Relaxed structures: Pb(111) on N-ended Ta2N(11−21) (ε-Fe2N structure)

The metal film is strained to fit the substrate, and the learned potential PET-MAD placed it. DFT then relaxed the substrate's upper half and the film's two nearest planes, with the rest of the film rigid.

The strained film alone (40 Pb atoms), relaxed in r2SCAN+rVV10:
40
Lattice="7.2167 0 0 2.8489 14.1494 0 0 0 30.2247" pbc="T T F"
Pb 0.714 1.055 15.88
Pb 4.307 1.068 15.881
Pb 2.697 3.905 15.891
Pb 6.32 3.884 15.883
Pb 4.726 6.702 15.864
Pb 8.333 6.743 15.897
Pb 3.122 9.532 15.892
Pb 6.717 9.572 15.879
Pb 5.145 12.398 15.877
Pb 8.735 12.374 15.881
Pb 2.472 1.913 18.649
Pb 8.104 4.745 18.64
Pb 4.493 4.75 18.64
Pb 6.505 7.573 18.635
Pb 4.92 10.405 18.646
Pb 3.305 13.239 18.633
Pb 6.073 1.915 18.658
Pb 2.897 7.58 18.665
Pb 8.524 10.409 18.659
Pb 6.924 13.235 18.654
Pb 0.553 2.699 21.672
Pb 4.161 2.699 21.672
Pb 2.566 5.529 21.672
Pb 6.174 5.529 21.672
Pb 4.579 8.359 21.672
Pb 8.187 8.359 21.672
Pb 2.984 11.189 21.672
Pb 6.592 11.189 21.672
Pb 4.997 14.019 21.672
Pb 8.605 14.019 21.672
Pb 0.414 0.813 24.532
Pb 4.022 0.813 24.532
Pb 2.427 3.643 24.532
Pb 6.035 3.643 24.532
Pb 4.44 6.473 24.532
Pb 8.048 6.473 24.532
Pb 2.845 9.302 24.532
Pb 6.453 9.302 24.532
Pb 4.858 12.132 24.532
Pb 8.466 12.132 24.532

The substrate's slab alone (24 N and 48 Ta atoms), relaxed in r2SCAN+rVV10:
72
Lattice="7.2167 0 0 2.8489 14.1494 0 0 0 30.2247" pbc="T T F"
N 1.862 1.575 5.519
N 7.181 3.943 5.5
N 3.287 8.649 5.519
N 8.605 11.017 5.5
Ta 6.937 1.785 5.663
Ta 5.106 4.09 5.674
Ta 3.019 6.564 5.657
Ta 8.361 8.86 5.663
Ta 6.53 11.165 5.674
Ta 4.444 13.639 5.657
Ta 3.993 1.327 5.938
Ta 2.045 3.654 5.948
Ta 7.42 6.055 5.875
Ta 5.418 8.402 5.938
Ta 3.469 10.729 5.948
Ta 8.844 13.13 5.875
N 3.555 4.91 6.831
N 4.979 11.984 6.831
Ta 1.729 1.429 7.822
Ta 5.095 6.152 7.803
Ta 3.154 8.504 7.822
Ta 6.52 13.227 7.803
Ta 7.042 3.779 7.851
Ta 8.466 10.854 7.851
N 7.208 5.921 7.96
N 8.632 12.995 7.96
Ta 5.968 0.986 8.215
Ta 4.059 3.332 8.212
Ta 2.098 5.686 8.199
Ta 7.393 8.061 8.215
Ta 5.484 10.407 8.212
Ta 3.522 12.761 8.199
N 7.47 2.177 9.187
N 3.608 6.893 9.187
N 8.894 9.252 9.187
N 5.033 13.968 9.187
Ta 3.658 1.079 10.136
Ta 7.064 5.78 10.135
Ta 5.082 8.154 10.136
Ta 8.488 12.854 10.135
Ta 1.72 3.397 10.176
Ta 3.144 10.472 10.176
N 3.84 3.192 10.396
N 5.264 10.266 10.396
Ta 0.678 0.546 10.533
Ta 4.054 5.289 10.523
Ta 2.103 7.62 10.533
Ta 5.478 12.364 10.523
Ta 5.979 2.891 10.59
Ta 7.403 9.966 10.59
N 5.6 6.584 11.441
N 7.024 13.659 11.441
Ta 5.637 0.681 12.46
Ta 3.674 2.985 12.519
Ta 7.061 7.755 12.46
Ta 5.098 10.06 12.519
Ta 1.761 5.394 12.585
Ta 3.185 12.469 12.585
Ta 0.781 2.565 12.672
Ta 6.019 4.878 12.656
Ta 2.206 9.64 12.672
Ta 7.444 11.953 12.656
Ta 2.652 0.197 12.768
N 0.534 0.436 12.829
Ta 4.076 7.272 12.768
N 1.958 7.511 12.829
N 3.858 5.105 12.854
N 5.283 12.18 12.854
N 4.121 1.351 13.6
N 7.648 4.281 13.601
N 5.545 8.425 13.6
N 9.072 11.356 13.601

The strained film alone (40 Pb atoms), relaxed in r2SCAN+rVV10:
40
Lattice="7.2167 0 0 2.8489 14.1494 0 0 0 30.2247" pbc="T T F"
Pb 0.956 1.346 15.775
Pb 4.564 1.346 15.775
Pb 2.969 4.175 15.775
Pb 6.577 4.175 15.775
Pb 4.982 7.005 15.775
Pb 8.59 7.005 15.775
Pb 3.387 9.835 15.775
Pb 6.995 9.835 15.775
Pb 5.4 12.665 15.775
Pb 9.008 12.665 15.775
Pb 2.721 2.155 18.534
Pb 6.329 2.155 18.534
Pb 1.126 4.985 18.534
Pb 4.734 4.985 18.534
Pb 3.139 7.815 18.534
Pb 6.747 7.815 18.534
Pb 5.152 10.645 18.534
Pb 8.76 10.645 18.534
Pb 3.557 13.475 18.534
Pb 7.165 13.475 18.534
Pb 2.287 0.039 21.59
Pb 5.895 0.039 21.59
Pb 0.692 2.869 21.59
Pb 4.3 2.869 21.59
Pb 2.705 5.699 21.59
Pb 6.313 5.699 21.59
Pb 4.718 8.528 21.59
Pb 8.326 8.528 21.59
Pb 3.123 11.358 21.59
Pb 6.731 11.358 21.59
Pb 0.553 0.982 24.451
Pb 4.161 0.982 24.451
Pb 2.566 3.812 24.451
Pb 6.174 3.812 24.451
Pb 4.579 6.642 24.451
Pb 8.187 6.642 24.451
Pb 2.984 9.472 24.451
Pb 6.592 9.472 24.451
Pb 4.997 12.302 24.451
Pb 8.605 12.302 24.451
